Relaxed point defects in Nb5N6 (P63/mcm)

Each is one defect in a periodic cell, named by the atoms that it adds and removes. Nearby atoms may have rearranged, and its site needn't be the most stable one. Unless it was free, the lattice is the bulk crystal's, which may come from another functional.

Mo in place of one Nb atom (MoN48Nb39), relaxed in r2SCAN:
88
Lattice="0 0 10.4047 10.4206 0 0 -5.2103 9.0245 0" pbc="T T T"
Nb 2.411 1.616 0
Nb 8.01 1.616 0
Nb 5.21 2.934 0
Mo 0 3.008 0
Nb 0 5.792 0
Nb 5.21 6.016 0
Nb -2.541 7.557 0
Nb 2.541 7.557 0
N 3.4 0.001 1.267
N 8.635 0.019 1.263
N 0.868 1.519 1.344
N 6.117 1.567 1.267
N -1.724 3.001 1.344
N 3.482 2.956 1.263
N 0.856 4.504 1.344
N 6.023 4.511 1.263
N -1.696 6.049 1.263
N 3.5 6.065 1.263
N -4.313 7.473 1.263
N 0.904 7.456 1.267
Nb 6.897 0.014 2.599
Nb 4.355 1.454 2.599
Nb 9.567 1.466 2.628
Nb 1.763 3.04 2.628
Nb 6.955 3.063 2.623
Nb -0.909 4.519 2.628
Nb 4.295 4.512 2.603
Nb -3.45 5.976 2.603
Nb 1.781 5.982 2.623
Nb -0.831 7.556 2.599
Nb 4.365 7.561 2.603
Nb -3.525 9.003 2.623
N 8.637 0 3.938
N 0.882 1.515 3.949
N 6.087 1.543 3.934
N 3.497 2.968 3.938
N 8.687 2.991 3.949
N 0.852 4.518 3.949
N 6.03 4.516 3.938
N -1.714 6.057 3.938
N 3.501 6.057 3.938
N 0.898 7.494 3.934
N 6.1 7.476 3.938
N -1.774 9.012 3.934
Nb 2.588 1.514 5.202
Nb 7.833 1.514 5.202
Nb 0 3.008 5.202
Nb 5.21 2.989 5.202
Nb 0 5.996 5.202
Nb 5.21 6.016 5.202
Nb -2.589 7.53 5.202
Nb 2.589 7.53 5.202
N 1.784 0 6.467
N 4.334 1.543 6.47
N 9.539 1.515 6.456
N 1.734 2.991 6.456
N 6.923 2.968 6.467
N -0.852 4.518 6.456
N 4.391 4.516 6.467
N 1.714 6.057 6.467
N 6.919 6.057 6.467
N -0.898 7.494 6.47
N 4.321 7.476 6.467
N 1.774 9.012 6.47
Nb 3.523 0.014 7.805
Nb 0.854 1.466 7.777
Nb 6.066 1.454 7.805
Nb 8.658 3.04 7.777
Nb 3.466 3.063 7.782
Nb 0.909 4.519 7.777
Nb 6.125 4.512 7.801
Nb -1.781 5.982 7.782
Nb 3.45 5.976 7.801
Nb -4.365 7.561 7.801
Nb 0.831 7.556 7.805
Nb 3.525 9.003 7.782
N 1.786 0.019 9.142
N 7.021 0.001 9.138
N -0.868 1.519 9.061
N 4.304 1.567 9.138
N 1.724 3.001 9.061
N 6.939 2.956 9.142
N -0.856 4.504 9.061
N 4.398 4.511 9.142
N 1.696 6.049 9.142
N -3.5 6.065 9.142
N -0.904 7.456 9.138
N 4.313 7.473 9.142

Mo in place of one N atom (MoN47Nb40), relaxed in r2SCAN:
88
Lattice="0 0 10.4047 10.4206 0 0 -5.2103 9.0245 0" pbc="T T T"
Nb 7.845 1.52 0.01
Nb 5.234 3 0.037
Nb 0.008 6.01 0.035
Nb 2.636 7.519 0.018
N 0.914 1.544 1.252
N 6.116 1.526 1.269
N -1.69 2.98 1.283
N 3.507 2.98 1.277
N 0.859 4.505 1.291
N 6.063 4.528 1.284
N 3.519 6.047 1.282
N -1.698 6.055 1.282
N -4.296 7.482 1.271
N 0.918 7.482 1.28
N -1.733 9.022 1.265
N 3.457 9.017 1.289
Nb -0.826 1.47 2.575
Nb 4.377 1.461 2.593
Nb 1.79 3.045 2.602
Nb 6.99 3.049 2.607
Nb -0.891 4.508 2.614
Nb 4.316 4.509 2.613
Nb -3.423 5.989 2.613
Nb 1.783 5.968 2.612
Nb 4.383 7.546 2.588
Nb -0.821 7.555 2.61
Nb -3.481 9.019 2.551
Nb 1.724 9.017 2.603
N 0.924 1.495 3.895
N 6.098 1.491 3.878
N -1.693 2.94 3.948
N 3.517 2.921 3.926
N 0.831 4.506 3.949
N 6.06 4.504 3.943
N -1.703 6.08 3.948
N 0.896 7.488 3.938
N -1.781 9.021 3.922
N 3.515 6.053 3.953
N -4.323 7.527 3.97
N 3.505 9.023 3.997
Nb 7.676 1.592 5.215
Nb 0.055 2.949 5.234
Nb 5.261 2.937 5.21
Nb 5.249 5.92 5.23
Nb -0.037 6 5.204
Nb 2.551 7.482 5.185
Mo 0.215 0.095 5.348
Nb 2.635 1.441 5.304
Nb -2.593 7.617 5.31
N 7.032 0.007 6.496
N 4.383 1.544 6.5
N 9.523 1.527 6.523
N 1.724 3.005 6.499
N -0.799 4.509 6.49
N 4.41 4.515 6.495
N 6.916 6.043 6.492
N 1.734 6.062 6.496
N -0.832 7.475 6.486
N 4.345 7.508 6.457
N 6.963 3.005 6.553
Nb 6.091 1.474 7.849
Nb 3.475 3.07 7.81
Nb 0.938 4.533 7.822
Nb 6.143 4.519 7.834
Nb -1.74 5.977 7.818
Nb 3.466 5.992 7.831
Nb 6.045 7.539 7.825
Nb 0.879 7.563 7.83
Nb -1.615 9.023 7.752
Nb 8.741 0.005 7.865
Nb 0.835 1.509 7.852
Nb -1.742 3.064 7.856
N 1.819 0.005 9.037
N 4.338 1.569 9.142
N -0.811 4.525 9.149
N -0.872 7.478 9.147
N -0.875 1.527 9.179
N 1.771 3.007 9.156
N 6.961 3.003 9.182
N 4.403 4.524 9.155
N -3.451 6.05 9.152
N 1.738 6.056 9.163
N 4.331 7.509 9.167
N 1.793 9.022 9.164
Nb 2.635 1.494 10.386
Nb 0.027 3.013 10.401
Nb 5.239 6.029 10.399
Nb -2.576 7.56 10.375
